Relaxed structures: Pt5PbGe

In Pt5PbGe, every Pt atom was replaced by Co, Ni, Pd or Au. Each began in the structure of Pt5PbGe, and the atoms and the lattice relaxed within its symmetry.

Pt5PbGe (P4/mmm), relaxed in PBEsol (our DFT code):
{"group": "P4/mmm", "cell": {"a": 4.02, "c": 7.198}, "sites": [["Ge", "1b", 0, 0, 0.5], ["Pb", "1c", 0.5, 0.5, 0], ["Pt", "1a", 0, 0, 0], ["Pt", "4i", 0, 0.5, 0.2925]]}

Pt5PbGe (P4/mmm), relaxed in LDA (GPAW):
{"group": "P4/mmm", "cell": {"a": 3.987, "c": 7.144}, "sites": [["Ge", "1b", 0, 0, 0.5], ["Pb", "1c", 0.5, 0.5, 0], ["Pt", "1a", 0, 0, 0], ["Pt", "4i", 0, 0.5, 0.292]]}

Pt5PbGe (P4/mmm), relaxed in HSEsol (our DFT code):
{"group": "P4/mmm", "cell": {"a": 3.994, "c": 7.155}, "sites": [["Ge", "1b", 0, 0, 0.5], ["Pb", "1c", 0.5, 0.5, 0], ["Pt", "1a", 0, 0, 0], ["Pt", "4i", 0, 0.5, 0.2928]]}

Co5PbGe (P4/mmm), spin-polarized, unstable to distortion according to a learned potential, relaxed in LDA (GPAW):
{"group": "P4/mmm", "cell": {"a": 3.835, "c": 6.009}, "sites": [["Co", "1a", 0, 0, 0], ["Co", "4i", 0, 0.5, 0.2851], ["Ge", "1b", 0, 0, 0.5], ["Pb", "1c", 0.5, 0.5, 0]]}

Co5PbGe (P4/mmm), spin-polarized, unstable to distortion according to a learned potential, relaxed in HSEsol (our DFT code) (doubtful):
{"group": "P4/mmm", "cell": {"a": 3.943, "c": 6.392}, "sites": [["Co", "1a", 0, 0, 0], ["Co", "4i", 0, 0.5, 0.2918], ["Ge", "1b", 0, 0, 0.5], ["Pb", "1c", 0.5, 0.5, 0]]}

Ni5PbGe (P4/mmm), relaxed in LDA (GPAW):
{"group": "P4/mmm", "cell": {"a": 3.718, "c": 6.397}, "sites": [["Ge", "1b", 0, 0, 0.5], ["Ni", "1a", 0, 0, 0], ["Ni", "4i", 0, 0.5, 0.288], ["Pb", "1c", 0.5, 0.5, 0]]}

Ni5PbGe (P4/mmm), relaxed in r2SCAN (our DFT code):
{"group": "P4/mmm", "cell": {"a": 3.778, "c": 6.48}, "sites": [["Ge", "1b", 0, 0, 0.5], ["Ni", "1a", 0, 0, 0], ["Ni", "4i", 0, 0.5, 0.2894], ["Pb", "1c", 0.5, 0.5, 0]]}

Ni5PbGe (P4/mmm), relaxed in HSE06 (our DFT code):
{"group": "P4/mmm", "cell": {"a": 3.758, "c": 6.513}, "sites": [["Ge", "1b", 0, 0, 0.5], ["Ni", "1a", 0, 0, 0], ["Ni", "4i", 0, 0.5, 0.2903], ["Pb", "1c", 0.5, 0.5, 0]]}

Ni5PbGe (P4/mmm), relaxed in HSEsol (our DFT code):
{"group": "P4/mmm", "cell": {"a": 3.718, "c": 6.444}, "sites": [["Ge", "1b", 0, 0, 0.5], ["Ni", "1a", 0, 0, 0], ["Ni", "4i", 0, 0.5, 0.2898], ["Pb", "1c", 0.5, 0.5, 0]]}

Pd5PbGe (P4/mmm), relaxed in LDA (GPAW):
{"group": "P4/mmm", "cell": {"a": 3.979, "c": 6.986}, "sites": [["Ge", "1b", 0, 0, 0.5], ["Pb", "1c", 0.5, 0.5, 0], ["Pd", "1a", 0, 0, 0], ["Pd", "4i", 0, 0.5, 0.2922]]}

Pd5PbGe (P4/mmm), relaxed in r2SCAN (our DFT code):
{"group": "P4/mmm", "cell": {"a": 4.042, "c": 7.111}, "sites": [["Ge", "1b", 0, 0, 0.5], ["Pb", "1c", 0.5, 0.5, 0], ["Pd", "1a", 0, 0, 0], ["Pd", "4i", 0, 0.5, 0.2937]]}

Pd5PbGe (P4/mmm), relaxed in HSE06 (our DFT code):
{"group": "P4/mmm", "cell": {"a": 4.032, "c": 7.108}, "sites": [["Ge", "1b", 0, 0, 0.5], ["Pb", "1c", 0.5, 0.5, 0], ["Pd", "1a", 0, 0, 0], ["Pd", "4i", 0, 0.5, 0.2941]]}

Pd5PbGe (P4/mmm), relaxed in HSEsol (our DFT code):
{"group": "P4/mmm", "cell": {"a": 3.991, "c": 7.027}, "sites": [["Ge", "1b", 0, 0, 0.5], ["Pb", "1c", 0.5, 0.5, 0], ["Pd", "1a", 0, 0, 0], ["Pd", "4i", 0, 0.5, 0.2933]]}

Au5PbGe (P4/mmm), unstable to distortion according to a learned potential, relaxed in LDA (GPAW):
{"group": "P4/mmm", "cell": {"a": 4.362, "c": 6.967}, "sites": [["Au", "1a", 0, 0, 0], ["Au", "4i", 0, 0.5, 0.2914], ["Ge", "1b", 0, 0, 0.5], ["Pb", "1c", 0.5, 0.5, 0]]}

Au5PbGe (P4/mmm), unstable to distortion according to a learned potential, relaxed in r2SCAN (our DFT code):
{"group": "P4/mmm", "cell": {"a": 4.435, "c": 7.1}, "sites": [["Au", "1a", 0, 0, 0], ["Au", "4i", 0, 0.5, 0.2935], ["Ge", "1b", 0, 0, 0.5], ["Pb", "1c", 0.5, 0.5, 0]]}

Au5PbGe (P4/mmm), unstable to distortion according to a learned potential, relaxed in HSE06 (our DFT code):
{"group": "P4/mmm", "cell": {"a": 4.478, "c": 6.967}, "sites": [["Au", "1a", 0, 0, 0], ["Au", "4i", 0, 0.5, 0.2921], ["Ge", "1b", 0, 0, 0.5], ["Pb", "1c", 0.5, 0.5, 0]]}

Au5PbGe (P4/mmm), unstable to distortion according to a learned potential, relaxed in HSEsol (our DFT code):
{"group": "P4/mmm", "cell": {"a": 4.413, "c": 6.897}, "sites": [["Au", "1a", 0, 0, 0], ["Au", "4i", 0, 0.5, 0.2919], ["Ge", "1b", 0, 0, 0.5], ["Pb", "1c", 0.5, 0.5, 0]]}

Ni5PbGe (P4/mmm), held on the lattice of Pt5PbGe, relaxed in PBEsol (our DFT code):
{"group": "P4/mmm", "cell": {"a": 4.02, "c": 7.198}, "sites": [["Ge", "1b", 0, 0, 0.5], ["Ni", "1a", 0, 0, 0], ["Ni", "4i", 0, 0.5, 0.2964], ["Pb", "1c", 0.5, 0.5, 0]]}

Ni5PbGe (P4/mmm), held on the lattice of Pt5PbGe, relaxed in LDA (GPAW):
{"group": "P4/mmm", "cell": {"a": 3.987, "c": 7.145}, "sites": [["Ge", "1b", 0, 0, 0.5], ["Ni", "1a", 0, 0, 0], ["Ni", "4i", 0, 0.5, 0.2946], ["Pb", "1c", 0.5, 0.5, 0]]}

Ni5PbGe (P4/mmm), held on the lattice of Pt5PbGe, relaxed in r2SCAN (our DFT code):
{"group": "P4/mmm", "cell": {"a": 4.037, "c": 7.252}, "sites": [["Ge", "1b", 0, 0, 0.5], ["Ni", "1a", 0, 0, 0], ["Ni", "4i", 0, 0.5, 0.2985], ["Pb", "1c", 0.5, 0.5, 0]]}

Ni5PbGe (P4/mmm), held on the lattice of Pt5PbGe, relaxed in HSE06 (our DFT code):
{"group": "P4/mmm", "cell": {"a": 4.026, "c": 7.221}, "sites": [["Ge", "1b", 0, 0, 0.5], ["Ni", "1a", 0, 0, 0], ["Ni", "4i", 0, 0.5, 0.2998], ["Pb", "1c", 0.5, 0.5, 0]]}

Ni5PbGe (P4/mmm), held on the lattice of Pt5PbGe, relaxed in HSEsol (our DFT code):
{"group": "P4/mmm", "cell": {"a": 3.994, "c": 7.155}, "sites": [["Ge", "1b", 0, 0, 0.5], ["Ni", "1a", 0, 0, 0], ["Ni", "4i", 0, 0.5, 0.2984], ["Pb", "1c", 0.5, 0.5, 0]]}
